Relaxed structures: GaSe on BiBrTe

In the stack, the two sheets are strained by up to about 3% to share a cell.

The stack (Bi3Br3Ga8Se8Te3), relaxed in r2SCAN+rVV10:
25
Lattice="7.4579 0 0 3.729 6.4587 0 0 0 25.9834" pbc="T T F"
Br 6.219 2.153 7.008
Br 9.942 4.308 7.008
Br 6.214 6.455 7.008
Bi 3.729 2.152 8.826
Bi 7.458 4.306 8.826
Bi 3.729 6.458 8.827
Te 4.967 0.005 10.571
Te 1.252 2.151 10.565
Te 4.968 4.301 10.574
Se 4.037 2.321 14.207
Se 7.76 2.324 14.224
Se 9.636 5.547 14.218
Se 5.907 5.557 14.213
Ga 0.311 0.17 15.391
Ga 4.039 0.172 15.389
Ga 2.176 3.4 15.39
Ga 5.901 3.401 15.39
Ga 0.31 0.171 17.821
Ga 4.04 0.171 17.82
Ga 2.175 3.4 17.82
Ga 5.902 3.401 17.82
Se 4.039 2.322 18.991
Se 7.768 2.323 18.99
Se 5.904 5.552 18.991
Se 9.633 5.552 18.99
